Relaxed structures: Pm-3m YbHg(111) on Fm-3m Au(111)

1 cell of YbHg(111) on 3 of Au(111), with [1-10] along [1-21]; the film is strained by −2.1% and −2.1% in the plane and +1.6% along its normal. The learned potential PET-MAD placed the film on the substrate, for up to three pairs of terminations. DFT then relaxed up to 6 Å on each side of the interface, with the rest of the substrate held and the rest of the film rigid, and the same atoms of each slab alone.

The interface (15 Au, 6 Hg and 6 Yb atoms), relaxed in r2SCAN+rVV10:
27
Lattice="0 5.0357 0 -4.361 -2.5178 0 0 0 38.4" pbc="T T F"
Au -4.359 -0.842 7.232
Au -2.906 1.676 7.232
Au -1.452 4.194 7.232
Au -2.907 -0.004 9.66
Au -1.454 2.514 9.66
Au 0 5.032 9.66
Au -2.907 -1.679 12.031
Au -1.454 0.839 12.031
Au 0 3.357 12.031
Au -4.35 -0.846 14.396
Au -2.896 1.681 14.391
Au -1.45 4.19 14.394
Au -2.896 0.071 16.815
Au -1.386 2.476 16.817
Au -0.051 5.003 16.817
Hg -2.898 -1.671 19.044
Yb -4.354 0.841 19.498
Hg -1.457 0.833 20.848
Yb -2.91 3.352 22.023
Hg -4.355 0.847 23.061
Yb -1.461 0.828 24.125
Hg -2.915 3.346 25.192
Yb -0.006 3.344 26.34
Hg -1.46 0.828 27.552
Yb -2.915 3.344 28.558
Hg -0.006 3.345 29.655
Yb -1.462 0.828 30.927

The strained slab of Pm-3m YbHg(111) alone (6 Hg and 6 Yb atoms), relaxed in r2SCAN+rVV10:
12
Lattice="0 5.0357 0 -4.361 -2.5178 0 0 0 25.6" pbc="T T F"
Hg -2.889 -1.644 6.934
Yb -4.349 0.863 7.804
Hg -1.448 0.852 8.899
Yb -2.903 -1.669 10.002
Hg -4.352 0.858 11.079
Yb -1.454 0.84 12.156
Hg -2.908 -1.677 13.223
Yb -4.36 0.839 14.371
Hg -1.453 0.841 15.583
Yb -2.908 -1.679 16.589
Hg 0 3.357 17.686
Yb -1.455 0.84 18.958

The interface (15 Au, 6 Hg and 6 Yb atoms), relaxed in r2SCAN+rVV10:
27
Lattice="0 5.0357 0 -4.361 -2.5178 0 0 0 38.4" pbc="T T F"
Au -4.359 -0.842 7.173
Au -2.906 1.676 7.173
Au -1.452 4.194 7.173
Au -2.907 -0.004 9.601
Au -1.454 2.514 9.601
Au 0 5.032 9.601
Au -2.907 -1.679 11.972
Au -1.454 0.839 11.972
Au 0 3.357 11.972
Au -4.214 -0.698 14.3
Au -2.655 1.638 14.403
Au -1.392 4.168 14.377
Au -4.184 2.604 16.383
Au -1.824 1.589 17.453
Au -3.132 -0.983 18.44
Yb -0.278 3.96 18.926
Hg -1.705 1.414 20.325
Yb -3.142 -1.073 21.33
Hg -0.225 3.962 22.309
Yb -1.662 1.458 23.473
Hg -3.111 -1.058 24.502
Yb -0.204 3.977 25.569
Hg -1.657 1.462 26.776
Yb -3.111 -1.058 27.798
Hg -0.204 3.979 28.917
Yb -1.654 1.462 30.101
Hg -3.106 -1.059 31.103

The strained slab of Pm-3m YbHg(111) alone (6 Hg and 6 Yb atoms), relaxed in r2SCAN+rVV10:
12
Lattice="0 5.0357 0 -4.361 -2.5178 0 0 0 25.6" pbc="T T F"
Yb -3.962 1.59 6.925
Hg -1.051 1.596 8.012
Yb -2.513 -0.936 9.118
Hg -3.97 1.577 10.143
Yb -1.057 1.586 11.305
Hg -2.509 -0.928 12.35
Yb -3.963 1.589 13.416
Hg -1.054 1.592 14.623
Yb -2.509 -0.928 15.646
Hg -3.963 1.591 16.765
Yb -1.052 1.592 17.949
Hg -2.504 -0.929 18.95
